Relaxed crystal structures

AgTa3O8 (Ibam), relaxed in HSE06:
{"group": "Ibam", "cell": {"a": 7.276, "b": 10.537, "c": 6.929}, "sites": [["Ag", "4a", 0, 0, 0.25], ["Ta", "4b", 0.5, 0, 0.25], ["Ta", "8j", 0.2405, 0.2677, 0], ["O", "8j", 0.0069, 0.8226, 0], ["O", "8j", 0.1199, 0.4346, 0], ["O", "16k", 0.189, 0.3542, 0.2952]]}

KAg3Ta12O32 (P222), relaxed in HSE06:
{"group": "P222", "cell": {"a": 6.924, "b": 7.264, "c": 10.584}, "sites": [["K", "1a", 0, 0, 0], ["Ag", "1b", 0.5, 0, 0], ["Ag", "1g", 0, 0.5, 0.5], ["Ag", "1h", 0.5, 0.5, 0.5], ["Ta", "1c", 0, 0.5, 0], ["Ta", "1d", 0, 0, 0.5], ["Ta", "1e", 0.5, 0.5, 0], ["Ta", "1f", 0.5, 0, 0.5], ["Ta", "4u", 0.2493, 0.2376, 0.732], ["Ta", "4u", 0.2518, 0.2633, 0.2338], ["O", "4u", 0.045, 0.1884, 0.3534], ["O", "4u", 0.045, 0.3108, 0.8538], ["O", "4u", 0.2494, 0.1211, 0.5642], ["O", "4u", 0.2498, 0.3776, 0.0644], ["O", "4u", 0.25, 0.4933, 0.677], ["O", "4u", 0.2565, 0.0074, 0.1814], ["O", "4u", 0.4546, 0.3126, 0.8534], ["O", "4u", 0.4563, 0.1906, 0.3551]]}

Ag3AuTa12O32 (P222), relaxed in HSE06:
{"group": "P222", "cell": {"a": 6.917, "b": 7.284, "c": 10.55}, "sites": [["Ag", "1a", 0, 0, 0], ["Ag", "1b", 0.5, 0, 0], ["Ag", "1g", 0, 0.5, 0.5], ["Au", "1h", 0.5, 0.5, 0.5], ["Ta", "1c", 0, 0.5, 0], ["Ta", "1d", 0, 0, 0.5], ["Ta", "1e", 0.5, 0.5, 0], ["Ta", "1f", 0.5, 0, 0.5], ["Ta", "4u", 0.2495, 0.2589, 0.2315], ["Ta", "4u", 0.2506, 0.2402, 0.7319], ["O", "4u", 0.0449, 0.1888, 0.3539], ["O", "4u", 0.0453, 0.3117, 0.8537], ["O", "4u", 0.2488, 0.0062, 0.1769], ["O", "4u", 0.2501, 0.1205, 0.5649], ["O", "4u", 0.2498, 0.3794, 0.0648], ["O", "4u", 0.2509, 0.4937, 0.678], ["O", "4u", 0.4547, 0.1861, 0.3524], ["O", "4u", 0.455, 0.3111, 0.8542]]}

CsAg3Ta12O32 (P222), relaxed in HSE06:
{"group": "P222", "cell": {"a": 6.893, "b": 7.28, "c": 10.691}, "sites": [["Cs", "1a", 0, 0, 0], ["Ag", "1b", 0.5, 0, 0], ["Ag", "1g", 0, 0.5, 0.5], ["Ag", "1h", 0.5, 0.5, 0.5], ["Ta", "1c", 0, 0.5, 0], ["Ta", "1d", 0, 0, 0.5], ["Ta", "1e", 0.5, 0.5, 0], ["Ta", "1f", 0.5, 0, 0.5], ["Ta", "4u", 0.2501, 0.2363, 0.729], ["Ta", "4u", 0.2531, 0.2681, 0.2354], ["O", "4u", 0.0439, 0.1876, 0.3529], ["O", "4u", 0.0457, 0.3173, 0.8491], ["O", "4u", 0.249, 0.1232, 0.5615], ["O", "4u", 0.2491, 0.3746, 0.0631], ["O", "4u", 0.2526, 0.4954, 0.675], ["O", "4u", 0.2662, 0.0069, 0.1908], ["O", "4u", 0.4549, 0.3147, 0.852], ["O", "4u", 0.4583, 0.1929, 0.3565]]}

NaAg3Ta12O32 (P222), relaxed in HSE06:
{"group": "P222", "cell": {"a": 6.944, "b": 7.264, "c": 10.509}, "sites": [["Na", "1a", 0, 0, 0], ["Ag", "1b", 0.5, 0, 0], ["Ag", "1g", 0, 0.5, 0.5], ["Ag", "1h", 0.5, 0.5, 0.5], ["Ta", "1c", 0, 0.5, 0], ["Ta", "1d", 0, 0, 0.5], ["Ta", "1e", 0.5, 0.5, 0], ["Ta", "1f", 0.5, 0, 0.5], ["Ta", "4u", 0.2489, 0.239, 0.7339], ["Ta", "4u", 0.2504, 0.2595, 0.2327], ["O", "4u", 0.0448, 0.3077, 0.8562], ["O", "4u", 0.0456, 0.1893, 0.3542], ["O", "4u", 0.2475, 0.0078, 0.1748], ["O", "4u", 0.2489, 0.4919, 0.678], ["O", "4u", 0.2499, 0.1192, 0.5664], ["O", "4u", 0.2502, 0.3807, 0.0659], ["O", "4u", 0.4544, 0.1888, 0.3542], ["O", "4u", 0.4544, 0.3103, 0.8547]]}

LiAg3Ta12O32 (P222), relaxed in HSE06:
{"group": "P222", "cell": {"a": 6.952, "b": 7.268, "c": 10.471}, "sites": [["Li", "1a", 0, 0, 0], ["Ag", "1b", 0.5, 0, 0], ["Ag", "1g", 0, 0.5, 0.5], ["Ag", "1h", 0.5, 0.5, 0.5], ["Ta", "1c", 0, 0.5, 0], ["Ta", "1d", 0, 0, 0.5], ["Ta", "1e", 0.5, 0.5, 0], ["Ta", "1f", 0.5, 0, 0.5], ["Ta", "4u", 0.2488, 0.2401, 0.7348], ["Ta", "4u", 0.2494, 0.2571, 0.232], ["O", "4u", 0.0447, 0.3073, 0.8569], ["O", "4u", 0.0459, 0.1898, 0.3547], ["O", "4u", 0.2419, 0.0079, 0.171], ["O", "4u", 0.2487, 0.4913, 0.6784], ["O", "4u", 0.2501, 0.1182, 0.5675], ["O", "4u", 0.2503, 0.3822, 0.0667], ["O", "4u", 0.4532, 0.1877, 0.3536], ["O", "4u", 0.4542, 0.3089, 0.8555]]}

Ag3CuTa12O32 (P222), relaxed in HSE06:
{"group": "P222", "cell": {"a": 6.941, "b": 7.277, "c": 10.479}, "sites": [["Ag", "1a", 0, 0, 0], ["Ag", "1b", 0.5, 0, 0], ["Ag", "1g", 0, 0.5, 0.5], ["Cu", "1h", 0.5, 0.5, 0.5], ["Ta", "1c", 0, 0.5, 0], ["Ta", "1d", 0, 0, 0.5], ["Ta", "1e", 0.5, 0.5, 0], ["Ta", "1f", 0.5, 0, 0.5], ["Ta", "4u", 0.2512, 0.2433, 0.7314], ["Ta", "4u", 0.2506, 0.2587, 0.2339], ["O", "4u", 0.0454, 0.191, 0.3553], ["O", "4u", 0.0469, 0.3129, 0.8531], ["O", "4u", 0.2503, 0.008, 0.178], ["O", "4u", 0.2498, 0.1182, 0.5662], ["O", "4u", 0.2497, 0.3813, 0.067], ["O", "4u", 0.2592, 0.4928, 0.6712], ["O", "4u", 0.4542, 0.3104, 0.8548], ["O", "4u", 0.4552, 0.1901, 0.3554]]}

Ag3CuTa12O32 (P2), no spin, relaxed in HSE06:
{"group": "P2", "cell": {"a": 10.559, "b": 6.912, "c": 7.297, "beta": 89.95}, "sites": [["Ag", "1a", 0, 0, 0], ["Ag", "1a", 0, 0.5084, 0], ["Ag", "1d", 0.5, 0.9149, 0.5], ["Cu", "1d", 0.5, 0.2924, 0.5], ["Ta", "1b", 0, 0.0039, 0.5], ["Ta", "1c", 0.5, 0.004, 0], ["Ta", "1b", 0, 0.5046, 0.5], ["Ta", "1c", 0.5, 0.5048, 0], ["Ta", "2e", 0.733, 0.2546, 0.2366], ["Ta", "2e", 0.7338, 0.7525, 0.7633], ["Ta", "2e", 0.2315, 0.2543, 0.2581], ["Ta", "2e", 0.2325, 0.7518, 0.7389], ["O", "2e", 0.3527, 0.0499, 0.1866], ["O", "2e", 0.3539, 0.9591, 0.8106], ["O", "2e", 0.8527, 0.0516, 0.3149], ["O", "2e", 0.8557, 0.9597, 0.6922], ["O", "2e", 0.1767, 0.2544, 0.0046], ["O", "2e", 0.1761, 0.7562, 0.9925], ["O", "2e", 0.5648, 0.2541, 0.1202], ["O", "2e", 0.5647, 0.7542, 0.879], ["O", "2e", 0.0661, 0.2543, 0.3813], ["O", "2e", 0.0647, 0.7542, 0.621], ["O", "2e", 0.6758, 0.2614, 0.4954], ["O", "2e", 0.6859, 0.7531, 0.5086], ["O", "2e", 0.854, 0.4583, 0.3126], ["O", "2e", 0.8561, 0.5486, 0.6924], ["O", "2e", 0.3516, 0.4595, 0.1845], ["O", "2e", 0.3523, 0.5484, 0.813]]}
